Relaxed structures from a DFT study of these cases:
- Hf(NO3)4 adsorbed on Cu2O(100) with 5.6 bridging OH per nm² (a model of copper's native oxide)
- the reaction O-H* + Hf(NO3)4 → O-Hf(NO3)3* + HNO3 on Cu2O(100) with 5.6 bridging OH per nm² (a model of copper's native oxide)
- the reaction Hf(NO3)4 → Hf(NO3)3* + NO3* on Cu2O(100) with 5.6 bridging OH per nm² (a model of copper's native oxide)

They can include metastable forms and reference structures, such as a clean host or a free molecule. Learned potentials proposed many of the starting structures, and made any amorphous part.

A slab (Cu64H16HfN4O52), relaxed in r2SCAN+rVV10 with the first 56 atoms held:
137
Lattice="11.9648 0 0 0 11.9648 0 0 0 32.5" pbc="T T F"
H 2.984 0.804 6.008
H 8.967 0.816 6.012
H 5.975 3.802 6.002
H 11.955 3.81 6.005
H 2.991 6.791 6.003
H 8.97 6.787 6
H -0.001 9.783 6.015
H 5.982 9.79 6.003
O 5.976 2.989 6.521
O 11.957 2.994 6.521
O 2.989 5.976 6.522
O 8.971 5.975 6.521
O 5.98 8.975 6.521
O 11.962 8.967 6.53
O 2.984 11.954 6.526
O 8.966 11.963 6.525
Cu 1.565 0.014 7.71
Cu 4.402 0.014 7.711
Cu 7.549 0.019 7.712
Cu 10.384 0.017 7.71
Cu 1.411 3.013 7.706
Cu 4.558 3.011 7.706
Cu 7.394 3.013 7.707
Cu 10.54 3.014 7.707
Cu 1.57 6.001 7.706
Cu 4.406 5.999 7.708
Cu 7.552 5.999 7.706
Cu 10.388 6.001 7.708
Cu 1.416 8.988 7.714
Cu 4.563 8.997 7.706
Cu 7.397 8.995 7.708
Cu 10.542 8.988 7.713
O 5.975 0.001 8.656
O 2.984 2.988 8.651
O 8.967 2.99 8.653
O 5.98 5.982 8.652
O 11.962 5.983 8.652
O 2.992 8.972 8.655
O 8.968 8.971 8.656
O 11.957 11.963 8.655
Cu 2.983 1.487 9.714
Cu 5.978 1.505 9.71
Cu 8.969 1.488 9.714
Cu 11.958 1.503 9.708
Cu 2.985 4.491 9.708
Cu 5.98 4.481 9.716
Cu 8.97 4.493 9.71
Cu 11.96 4.482 9.714
Cu 2.989 7.469 9.715
Cu 5.978 7.486 9.708
Cu 8.969 7.469 9.718
Cu 11.961 7.485 9.71
Cu 2.986 10.476 9.71
Cu 5.977 10.464 9.718
Cu 8.969 10.476 9.71
Cu 11.958 10.46 9.715
O 0.01 2.989 10.786
O 5.948 2.989 10.795
O 2.998 5.976 10.791
O 8.949 5.978 10.791
O 0.013 8.972 10.791
O 5.985 8.971 10.79
O 2.938 11.961 10.793
O 9.02 11.962 10.785
Cu 7.495 0.007 11.804
Cu 1.484 2.979 11.887
Cu 4.457 2.985 11.875
Cu 7.455 3.007 11.851
Cu 10.482 3.003 11.858
Cu 1.499 5.982 11.854
Cu 4.474 5.961 11.888
Cu 7.465 5.965 11.879
Cu 10.447 5.991 11.856
Cu 1.505 8.957 11.867
Cu 4.49 8.956 11.857
Cu 7.488 8.951 11.852
Cu 10.497 8.963 11.878
Cu 1.506 11.961 11.949
Cu 4.432 11.962 11.854
Cu 10.496 11.95 11.882
O 5.979 0.012 12.843
O 8.969 3.03 12.896
O 11.956 6.008 12.902
O 8.987 8.946 12.92
O 3.005 8.973 12.936
O 2.974 2.938 12.965
O 5.974 5.948 12.954
O 11.96 11.953 12.991
Cu 3.048 1.315 13.848
Cu 5.975 1.55 13.839
Cu 8.893 1.457 13.83
Cu 6.006 10.422 13.807
Cu 8.862 10.531 13.83
Cu 2.986 10.61 13.805
Cu 11.94 1.604 13.879
Cu 5.921 4.379 13.901
Cu 2.94 4.522 13.899
Cu 11.956 4.451 13.872
Cu 8.965 4.578 13.882
Cu 2.969 7.401 13.889
Cu 8.963 7.391 13.893
Cu 0.078 7.549 13.895
Cu 5.944 7.536 13.869
Cu 0.146 10.358 13.9
O 8.716 0.015 14.952
O 5.81 2.931 15.042
O 11.886 3.037 15.045
O 2.805 5.968 15.033
O 5.843 9.011 14.969
O 8.887 5.981 15.078
O 0.145 8.947 15.095
O 3.333 11.921 15.201
H 4.304 11.858 15.272
H 0.705 3.029 15.613
H 0.967 8.892 15.604
H 9.434 11.944 15.601
H 6.515 2.929 15.7
H 3.468 5.954 15.733
H 9.659 5.979 15.657
H 6.513 9.011 15.663
O 0.679 0.021 16.127
O 2.364 2.121 16.56
O 2.45 9.76 16.879
O 10.704 11.327 16.918
N 3.507 2.473 17.05
O 3.892 3.596 17.089
N 3.706 9.537 17.124
N 11.884 11.471 17.058
O 4.178 8.449 17.179
O 4.363 10.627 17.312
Hf 2.555 11.953 17.273
O 4.181 1.462 17.493
O 0.564 11.146 18.094
O 1.887 1.281 18.972
O 2.947 11.425 19.36
N 2.34 0.482 19.875
O 2.224 0.66 21.042

A slab (Cu64H16HfN4O52), relaxed in r2SCAN+rVV10 with the first 56 atoms held:
137
Lattice="11.9648 0 0 0 11.9648 0 0 0 32.5" pbc="T T F"
H 2.984 0.804 6.008
H 8.967 0.816 6.012
H 5.975 3.802 6.002
H 11.955 3.81 6.005
H 2.991 6.791 6.003
H 8.97 6.787 6
H -0.001 9.783 6.015
H 5.982 9.79 6.003
O 5.976 2.989 6.521
O 11.957 2.994 6.521
O 2.989 5.976 6.522
O 8.971 5.975 6.521
O 5.98 8.975 6.521
O 11.962 8.967 6.53
O 2.984 11.954 6.526
O 8.966 11.963 6.525
Cu 1.565 0.014 7.71
Cu 4.402 0.014 7.711
Cu 7.549 0.019 7.712
Cu 10.384 0.017 7.71
Cu 1.411 3.013 7.706
Cu 4.558 3.011 7.706
Cu 7.394 3.013 7.707
Cu 10.54 3.014 7.707
Cu 1.57 6.001 7.706
Cu 4.406 5.999 7.708
Cu 7.552 5.999 7.706
Cu 10.388 6.001 7.708
Cu 1.416 8.988 7.714
Cu 4.563 8.997 7.706
Cu 7.397 8.995 7.708
Cu 10.542 8.988 7.713
O 5.975 0.001 8.656
O 2.984 2.988 8.651
O 8.967 2.99 8.653
O 5.98 5.982 8.652
O 11.962 5.983 8.652
O 2.992 8.972 8.655
O 8.968 8.971 8.656
O 11.957 11.963 8.655
Cu 2.983 1.487 9.714
Cu 5.978 1.505 9.71
Cu 8.969 1.488 9.714
Cu 11.958 1.503 9.708
Cu 2.985 4.491 9.708
Cu 5.98 4.481 9.716
Cu 8.97 4.493 9.71
Cu 11.96 4.482 9.714
Cu 2.989 7.469 9.715
Cu 5.978 7.486 9.708
Cu 8.969 7.469 9.718
Cu 11.961 7.485 9.71
Cu 2.986 10.476 9.71
Cu 5.977 10.464 9.718
Cu 8.969 10.476 9.71
Cu 11.958 10.46 9.715
O 0.012 2.991 10.786
O 5.948 2.991 10.795
O 2.94 5.977 10.79
O 9.018 5.978 10.787
O 0.016 8.968 10.791
O 5.987 8.97 10.79
O 2.993 11.963 10.793
O 8.95 11.962 10.789
Cu 7.456 2.966 11.85
Cu 7.493 5.966 11.807
Cu 4.471 0.011 11.888
Cu 7.466 0.006 11.877
Cu 1.484 2.994 11.889
Cu 4.458 2.988 11.876
Cu 10.484 2.971 11.858
Cu 1.507 5.974 11.946
Cu 4.433 5.975 11.853
Cu 10.496 5.985 11.882
Cu 1.508 8.981 11.867
Cu 4.493 8.982 11.858
Cu 7.491 8.985 11.852
Cu 10.5 8.971 11.879
Cu 10.446 11.946 11.856
Cu 1.496 11.955 11.859
O 5.977 5.961 12.845
O 5.974 0.023 12.95
O 8.97 2.941 12.895
O 3.008 8.967 12.936
O 8.99 8.989 12.92
O 11.953 11.93 12.906
O 2.975 3.035 12.966
O 11.961 5.981 12.988
Cu 5.98 4.42 13.838
Cu 8.895 4.516 13.828
Cu 3.06 4.658 13.848
Cu 2.988 7.327 13.801
Cu 8.864 7.404 13.83
Cu 6.009 7.518 13.806
Cu 8.969 1.393 13.88
Cu 2.941 1.45 13.9
Cu 11.953 1.524 13.874
Cu 5.926 1.592 13.898
Cu 11.934 4.365 13.877
Cu 0.154 7.575 13.896
Cu 0.081 10.387 13.895
Cu 5.948 10.402 13.867
Cu 2.971 10.539 13.888
Cu 8.968 10.545 13.891
O 2.807 0.005 15.035
O 11.881 2.937 15.048
O 5.825 3.039 15.04
O 8.717 5.956 14.953
O 5.853 8.928 14.97
O 0.156 8.986 15.092
O 8.894 11.955 15.076
O 3.344 6.02 15.198
H 4.314 6.088 15.267
H 0.702 2.947 15.613
H 9.437 5.991 15.6
H 0.979 9.042 15.598
H 3.473 0.019 15.732
H 6.538 3.039 15.69
H 6.532 8.93 15.655
H 9.668 11.959 15.652
O 0.688 5.951 16.121
O 2.373 3.852 16.548
O 10.712 6.604 16.913
O 2.461 8.177 16.875
N 3.514 3.498 17.043
O 3.898 2.375 17.081
N 11.893 6.464 17.051
N 3.715 8.399 17.124
O 4.188 9.486 17.179
Hf 2.563 5.984 17.267
O 4.371 7.309 17.313
O 4.187 4.508 17.49
O 0.573 6.791 18.087
O 1.887 4.685 18.961
O 2.953 6.5 19.357
N 2.34 5.479 19.868
O 2.222 5.298 21.034

A slab (Cu64H16HfN4O52), relaxed in r2SCAN+rVV10 with the first 56 atoms held:
137
Lattice="11.9648 0 0 0 11.9648 0 0 0 32.5" pbc="T T F"
H 2.984 0.804 6.008
H 8.967 0.816 6.012
H 5.975 3.802 6.002
H 11.955 3.81 6.005
H 2.991 6.791 6.003
H 8.97 6.787 6
H -0.001 9.783 6.015
H 5.982 9.79 6.003
O 5.976 2.989 6.521
O 11.957 2.994 6.521
O 2.989 5.976 6.522
O 8.971 5.975 6.521
O 5.98 8.975 6.521
O 11.962 8.967 6.53
O 2.984 11.954 6.526
O 8.966 11.963 6.525
Cu 1.565 0.014 7.71
Cu 4.402 0.014 7.711
Cu 7.549 0.019 7.712
Cu 10.384 0.017 7.71
Cu 1.411 3.013 7.706
Cu 4.558 3.011 7.706
Cu 7.394 3.013 7.707
Cu 10.54 3.014 7.707
Cu 1.57 6.001 7.706
Cu 4.406 5.999 7.708
Cu 7.552 5.999 7.706
Cu 10.388 6.001 7.708
Cu 1.416 8.988 7.714
Cu 4.563 8.997 7.706
Cu 7.397 8.995 7.708
Cu 10.542 8.988 7.713
O 5.975 0.001 8.656
O 2.984 2.988 8.651
O 8.967 2.99 8.653
O 5.98 5.982 8.652
O 11.962 5.983 8.652
O 2.992 8.972 8.655
O 8.968 8.971 8.656
O 11.957 11.963 8.655
Cu 2.983 1.487 9.714
Cu 5.978 1.505 9.71
Cu 8.969 1.488 9.714
Cu 11.958 1.503 9.708
Cu 2.985 4.491 9.708
Cu 5.98 4.481 9.716
Cu 8.97 4.493 9.71
Cu 11.96 4.482 9.714
Cu 2.989 7.469 9.715
Cu 5.978 7.486 9.708
Cu 8.969 7.469 9.718
Cu 11.961 7.485 9.71
Cu 2.986 10.476 9.71
Cu 5.977 10.464 9.718
Cu 8.969 10.476 9.71
Cu 11.958 10.46 9.715
O 0.01 2.989 10.784
O 5.955 2.988 10.791
O 2.99 5.978 10.787
O 8.955 5.976 10.793
O 0.04 8.972 10.787
O 5.968 8.971 10.795
O 2.982 11.962 10.791
O 8.973 11.963 10.791
Cu 7.495 8.944 11.825
Cu 10.501 8.962 11.842
Cu 1.537 0.006 11.926
Cu 10.481 0.007 11.852
Cu 1.492 2.998 11.872
Cu 4.469 2.997 11.871
Cu 7.457 2.999 11.85
Cu 10.48 3 11.854
Cu 1.5 5.99 11.859
Cu 4.461 5.981 11.886
Cu 7.464 5.962 11.874
Cu 10.459 5.985 11.855
Cu 1.508 8.973 11.893
Cu 4.493 8.954 11.895
Cu 4.457 11.934 11.88
Cu 7.468 11.938 11.851
O 0.008 0.019 12.932
O 2.983 2.98 12.948
O 8.967 3.02 12.894
O 0.001 6.006 12.912
O 5.961 5.959 12.941
O 8.996 8.931 12.888
O 5.966 11.901 12.926
O 2.999 8.998 12.97
Cu 3.031 1.34 13.8
Cu 8.961 1.449 13.832
Cu 6.022 1.519 13.848
Cu 11.909 10.386 13.846
Cu 8.983 10.521 13.813
Cu 3.031 10.626 13.832
Cu 0 1.612 13.859
Cu 0.006 4.442 13.873
Cu 5.96 4.387 13.882
Cu 2.911 4.556 13.891
Cu 9.008 4.568 13.877
Cu 2.892 7.436 13.924
Cu 9.033 7.374 13.876
Cu 6.209 7.51 13.88
Cu 11.931 7.564 13.886
Cu 6.208 10.356 13.887
O 8.867 0.001 14.952
O 5.887 2.933 15.014
O 11.915 3.025 15.047
O 2.731 5.985 15.037
O 6.57 8.933 14.985
O 8.998 5.966 15.078
O 11.91 8.989 15.063
O 3.383 0.01 15.169
H 4.359 0.006 15.199
H 0.742 3.023 15.603
H 9.799 5.935 15.615
H 11.076 8.995 15.55
H 9.598 11.942 15.585
H 6.599 2.94 15.665
H 3.38 5.973 15.75
H 6.047 8.895 15.798
O 0.807 0.003 16.118
O 2.411 2.177 16.563
O 4.445 8.594 16.873
O 2.635 9.811 16.938
O 10.874 11.198 16.904
N 3.567 2.557 17.001
O 3.928 3.688 17.017
N 3.903 9.659 16.999
N 0.076 11.435 17.054
O 4.544 10.757 17.185
Hf 2.683 0.054 17.265
O 4.282 1.564 17.418
O 0.723 11.196 18.113
O 2.077 1.32 19.003
O 3.163 11.466 19.325
N 2.573 0.515 19.878
O 2.508 0.68 21.05

A slab (Cu64H16HfN4O52), relaxed in r2SCAN+rVV10 with the first 56 atoms held:
137
Lattice="11.9648 0 0 0 11.9648 0 0 0 32.5" pbc="T T F"
H 2.984 0.804 6.008
H 8.967 0.816 6.012
H 5.975 3.802 6.002
H 11.955 3.81 6.005
H 2.991 6.791 6.003
H 8.97 6.787 6
H -0.001 9.783 6.015
H 5.982 9.79 6.003
O 5.976 2.989 6.521
O 11.957 2.994 6.521
O 2.989 5.976 6.522
O 8.971 5.975 6.521
O 5.98 8.975 6.521
O 11.962 8.967 6.53
O 2.984 11.954 6.526
O 8.966 11.963 6.525
Cu 1.565 0.014 7.71
Cu 4.402 0.014 7.711
Cu 7.549 0.019 7.712
Cu 10.384 0.017 7.71
Cu 1.411 3.013 7.706
Cu 4.558 3.011 7.706
Cu 7.394 3.013 7.707
Cu 10.54 3.014 7.707
Cu 1.57 6.001 7.706
Cu 4.406 5.999 7.708
Cu 7.552 5.999 7.706
Cu 10.388 6.001 7.708
Cu 1.416 8.988 7.714
Cu 4.563 8.997 7.706
Cu 7.397 8.995 7.708
Cu 10.542 8.988 7.713
O 5.975 0.001 8.656
O 2.984 2.988 8.651
O 8.967 2.99 8.653
O 5.98 5.982 8.652
O 11.962 5.983 8.652
O 2.992 8.972 8.655
O 8.968 8.971 8.656
O 11.957 11.963 8.655
Cu 2.983 1.487 9.714
Cu 5.978 1.505 9.71
Cu 8.969 1.488 9.714
Cu 11.958 1.503 9.708
Cu 2.985 4.491 9.708
Cu 5.98 4.481 9.716
Cu 8.97 4.493 9.71
Cu 11.96 4.482 9.714
Cu 2.989 7.469 9.715
Cu 5.978 7.486 9.708
Cu 8.969 7.469 9.718
Cu 11.961 7.485 9.71
Cu 2.986 10.476 9.71
Cu 5.977 10.464 9.718
Cu 8.969 10.476 9.71
Cu 11.958 10.46 9.715
O 6.018 2.991 10.795
O 11.92 2.989 10.778
O 2.983 5.976 10.81
O 8.935 5.977 10.792
O 0.067 8.97 10.789
O 5.958 8.973 10.786
O 3.004 11.96 10.783
O 8.963 11.963 10.791
Cu 4.498 0.041 11.847
Cu 1.442 3.033 11.845
Cu 4.504 3.012 11.837
Cu 10.452 5.963 11.825
Cu 7.487 8.985 11.808
Cu 10.52 8.966 11.833
Cu 10.466 11.928 11.848
Cu 7.47 0.04 11.867
Cu 7.506 2.984 11.883
Cu 10.469 2.974 11.9
Cu 1.482 5.972 11.869
Cu 4.472 5.968 11.884
Cu 7.439 5.974 11.866
Cu 1.543 8.906 11.893
Cu 4.503 8.877 11.906
Cu 1.515 11.915 11.854
O 2.966 3.026 12.847
O 5.97 0.113 12.936
O 11.934 5.922 12.903
O 8.996 8.993 12.855
O 0.008 11.887 12.899
O 8.988 2.955 12.986
O 5.955 5.965 12.962
O 3.023 8.783 12.988
Cu 3.015 1.417 13.763
Cu 11.961 4.328 13.841
Cu 9.071 7.432 13.823
Cu 11.884 7.535 13.82
Cu 6.248 7.575 13.806
Cu 3.078 10.413 13.833
Cu 6.173 10.48 13.816
Cu 9.051 10.539 13.849
Cu 9.049 1.373 13.92
Cu 0.082 1.48 13.857
Cu 6.173 1.635 13.947
Cu 6.255 4.372 13.859
Cu 9.051 4.546 13.906
Cu 0.014 10.341 13.885
Cu 2.521 7.315 14.003
Cu 3.575 3.933 14.302
O 6.453 9.038 14.923
O 3.244 11.927 14.867
O 0.243 2.905 15.006
O 9.232 6.017 14.995
O 0.068 8.919 15.058
O 9.167 11.912 15.088
O 6.388 3.018 15.177
H 7.278 2.995 15.552
O 2.487 6.346 15.645
H 5.718 8.992 15.555
H 2.655 11.904 15.63
H 11.539 2.903 15.7
H 8.578 6.096 15.703
H 11.273 8.928 15.653
H 8.402 11.868 15.675
O 0.387 5.681 15.879
O 4.223 4.456 15.952
H 5.009 3.879 16.057
N 1.506 5.738 16.306
O 4.303 8.054 16.38
O 6.185 6.117 16.526
O 3.103 9.761 17.041
N 3.401 8.611 17.136
Hf 4.087 6 17.292
O 1.92 5.24 17.391
N 6.647 6.799 17.524
O 7.794 7.13 17.602
O 2.879 7.789 17.958
O 5.755 7.067 18.4
O 5.087 4.389 18.453
O 3.63 5.632 19.405
N 4.471 4.666 19.555
O 4.654 4.096 20.579

A slab (Cu64H16HfN4O52), relaxed in r2SCAN+rVV10 with the first 56 atoms held:
137
Lattice="11.9648 0 0 0 11.9648 0 0 0 32.5" pbc="T T F"
H 2.984 0.804 6.008
H 8.967 0.816 6.012
H 5.975 3.802 6.002
H 11.955 3.81 6.005
H 2.991 6.791 6.003
H 8.97 6.787 6
H -0.001 9.783 6.015
H 5.982 9.79 6.003
O 5.976 2.989 6.521
O 11.957 2.994 6.521
O 2.989 5.976 6.522
O 8.971 5.975 6.521
O 5.98 8.975 6.521
O 11.962 8.967 6.53
O 2.984 11.954 6.526
O 8.966 11.963 6.525
Cu 1.565 0.014 7.71
Cu 4.402 0.014 7.711
Cu 7.549 0.019 7.712
Cu 10.384 0.017 7.71
Cu 1.411 3.013 7.706
Cu 4.558 3.011 7.706
Cu 7.394 3.013 7.707
Cu 10.54 3.014 7.707
Cu 1.57 6.001 7.706
Cu 4.406 5.999 7.708
Cu 7.552 5.999 7.706
Cu 10.388 6.001 7.708
Cu 1.416 8.988 7.714
Cu 4.563 8.997 7.706
Cu 7.397 8.995 7.708
Cu 10.542 8.988 7.713
O 5.975 0.001 8.656
O 2.984 2.988 8.651
O 8.967 2.99 8.653
O 5.98 5.982 8.652
O 11.962 5.983 8.652
O 2.992 8.972 8.655
O 8.968 8.971 8.656
O 11.957 11.963 8.655
Cu 2.983 1.487 9.714
Cu 5.978 1.505 9.71
Cu 8.969 1.488 9.714
Cu 11.958 1.503 9.708
Cu 2.985 4.491 9.708
Cu 5.98 4.481 9.716
Cu 8.97 4.493 9.71
Cu 11.96 4.482 9.714
Cu 2.989 7.469 9.715
Cu 5.978 7.486 9.708
Cu 8.969 7.469 9.718
Cu 11.961 7.485 9.71
Cu 2.986 10.476 9.71
Cu 5.977 10.464 9.718
Cu 8.969 10.476 9.71
Cu 11.958 10.46 9.715
O 0.083 2.991 10.785
O 5.959 2.992 10.794
O 2.998 5.973 10.786
O 8.978 5.977 10.792
O 6.001 8.973 10.787
O 11.895 8.969 10.787
O 2.994 11.962 10.792
O 8.91 11.962 10.794
Cu 10.529 2.97 11.813
Cu 1.442 8.946 11.826
Cu 4.485 8.967 11.82
Cu 1.479 11.945 11.841
Cu 10.417 11.954 11.848
Cu 4.458 0.028 11.908
Cu 7.427 0.015 11.891
Cu 1.561 2.962 11.89
Cu 7.462 2.99 11.851
Cu 1.512 5.967 11.868
Cu 4.494 5.985 11.855
Cu 7.482 6 11.858
Cu 10.48 5.98 11.854
Cu 7.456 8.995 11.907
Cu 10.422 8.985 11.889
Cu 4.539 2.954 11.964
O 9.01 2.956 12.846
O 2.967 8.92 12.844
O 0.011 5.982 12.924
O 5.99 5.996 12.925
O 11.931 11.943 12.888
O 5.948 0.116 12.987
O 3.029 2.898 13.005
O 8.943 9.004 12.984
Cu 5.979 4.318 13.731
Cu 9.049 4.521 13.796
Cu 2.987 7.377 13.838
Cu 5.858 7.576 13.85
Cu 2.812 10.463 13.82
Cu 2.824 1.304 13.911
Cu 8.993 1.42 13.857
Cu 11.935 1.539 13.856
Cu 6.214 1.726 13.872
Cu 11.93 4.407 13.861
Cu 3.071 4.516 13.883
Cu 8.948 7.405 13.877
Cu 11.928 7.549 13.88
Cu 11.906 10.38 13.859
Cu 5.848 10.484 13.888
Cu 8.93 10.577 13.927
O 11.818 2.972 15.005
O 8.865 5.921 14.968
O 2.992 5.966 15.022
O 5.613 9.017 14.969
O 2.587 11.824 15.044
O 8.844 0.051 15.081
O 11.819 8.969 15.052
O 6.496 3.118 15.21
H 7.455 3.307 15.243
H 0.575 3.002 15.65
H 3.788 6.019 15.571
H 0.618 8.984 15.64
H 9.583 0.055 15.703
H 9.541 5.926 15.656
H 6.198 8.988 15.735
H 3.287 11.714 15.7
O 3.683 2.971 16.183
O 5.626 1.027 16.353
O 5.29 5.248 16.663
N 6.492 5.663 16.925
O 6.813 6.808 16.865
Hf 5.647 3.095 17.209
N 3.002 3.454 17.183
O 1.812 3.579 17.151
N 4.981 0.489 17.332
O 7.27 4.704 17.252
O 4.619 11.311 17.33
O 7.432 2.168 18.082
O 3.73 3.77 18.177
O 4.743 1.316 18.275
N 7.261 2.707 19.25
O 6.183 3.416 19.31
O 8.006 2.556 20.159

A slab (Cu64H16HfN4O52), relaxed in r2SCAN+rVV10 with the first 56 atoms held:
137
Lattice="11.9648 0 0 0 11.9648 0 0 0 32.5" pbc="T T F"
H 2.984 0.804 6.008
H 8.967 0.816 6.012
H 5.975 3.802 6.002
H 11.955 3.81 6.005
H 2.991 6.791 6.003
H 8.97 6.787 6
H -0.001 9.783 6.015
H 5.982 9.79 6.003
O 5.976 2.989 6.521
O 11.957 2.994 6.521
O 2.989 5.976 6.522
O 8.971 5.975 6.521
O 5.98 8.975 6.521
O 11.962 8.967 6.53
O 2.984 11.954 6.526
O 8.966 11.963 6.525
Cu 1.565 0.014 7.71
Cu 4.402 0.014 7.711
Cu 7.549 0.019 7.712
Cu 10.384 0.017 7.71
Cu 1.411 3.013 7.706
Cu 4.558 3.011 7.706
Cu 7.394 3.013 7.707
Cu 10.54 3.014 7.707
Cu 1.57 6.001 7.706
Cu 4.406 5.999 7.708
Cu 7.552 5.999 7.706
Cu 10.388 6.001 7.708
Cu 1.416 8.988 7.714
Cu 4.563 8.997 7.706
Cu 7.397 8.995 7.708
Cu 10.542 8.988 7.713
O 5.975 0.001 8.656
O 2.984 2.988 8.651
O 8.967 2.99 8.653
O 5.98 5.982 8.652
O 11.962 5.983 8.652
O 2.992 8.972 8.655
O 8.968 8.971 8.656
O 11.957 11.963 8.655
Cu 2.983 1.487 9.714
Cu 5.978 1.505 9.71
Cu 8.969 1.488 9.714
Cu 11.958 1.503 9.708
Cu 2.985 4.491 9.708
Cu 5.98 4.481 9.716
Cu 8.97 4.493 9.71
Cu 11.96 4.482 9.714
Cu 2.989 7.469 9.715
Cu 5.978 7.486 9.708
Cu 8.969 7.469 9.718
Cu 11.961 7.485 9.71
Cu 2.986 10.476 9.71
Cu 5.977 10.464 9.718
Cu 8.969 10.476 9.71
Cu 11.958 10.46 9.715
O 3.004 -0.001 10.79
O 0.029 2.991 10.785
O 5.968 2.99 10.798
O 2.949 5.978 10.791
O 8.961 5.978 10.792
O 0.006 8.969 10.787
O 5.974 8.968 10.79
O 8.988 11.961 10.788
Cu 7.487 2.959 11.843
Cu 7.45 5.936 11.845
Cu 1.524 0.003 11.873
Cu 4.502 0.006 11.851
Cu 1.504 3 11.883
Cu 4.487 2.997 11.894
Cu 10.502 2.976 11.854
Cu 1.499 5.986 11.925
Cu 4.423 5.952 11.882
Cu 10.456 5.987 11.869
Cu 1.496 8.993 11.857
Cu 4.482 8.975 11.862
Cu 7.478 8.98 11.851
Cu 10.489 8.97 11.868
Cu 7.497 11.955 11.862
Cu 10.478 11.96 11.868
O 8.997 2.941 12.896
O 5.941 5.891 12.911
O 2.987 8.979 12.93
O 8.983 8.987 12.909
O 5.994 11.95 12.917
O 0.021 11.959 12.924
O 2.988 3.061 12.968
O 11.942 6.003 12.953
Cu 8.939 4.518 13.831
Cu 2.993 4.695 13.84
Cu 2.934 7.335 13.782
Cu 8.89 7.408 13.828
Cu 6.022 7.469 13.833
Cu 9.007 1.388 13.88
Cu 3.136 1.486 13.897
Cu 6.126 1.537 13.885
Cu 0.034 1.552 13.889
Cu 0.001 4.398 13.859
Cu 6.104 4.362 13.915
Cu 0.123 7.593 13.874
Cu 0.097 10.414 13.904
Cu 5.993 10.37 13.851
Cu 3.122 10.544 13.878
Cu 9.005 10.536 13.89
O 3.403 0.024 14.979
O 6.383 2.945 15.043
O 11.952 2.98 15.045
O 8.764 5.963 14.951
O 5.911 8.904 14.967
O 0.147 8.998 15.081
O 8.965 11.943 15.073
O 3.276 6.051 15.207
H 4.248 6.125 15.257
H 0.781 3.014 15.596
H 9.47 6.003 15.611
H 6.6 8.905 15.642
H 0.974 9.019 15.582
H 9.748 11.948 15.638
H 2.886 0.023 15.791
H 5.791 2.879 15.804
O 0.673 6.053 16.146
O 2.316 3.939 16.663
O 3.989 2.54 16.776
N 3.531 3.636 16.942
O 2.398 8.27 16.891
O 10.692 6.637 16.978
N 11.874 6.506 17.1
N 3.665 8.512 17.071
O 4.121 9.607 17.089
O 4.341 7.433 17.235
Hf 2.548 6.096 17.297
O 4.221 4.634 17.372
O 0.558 6.79 18.152
O 2.081 4.819 19.073
O 2.999 6.733 19.347
N 2.504 5.686 19.927
O 2.457 5.544 21.103
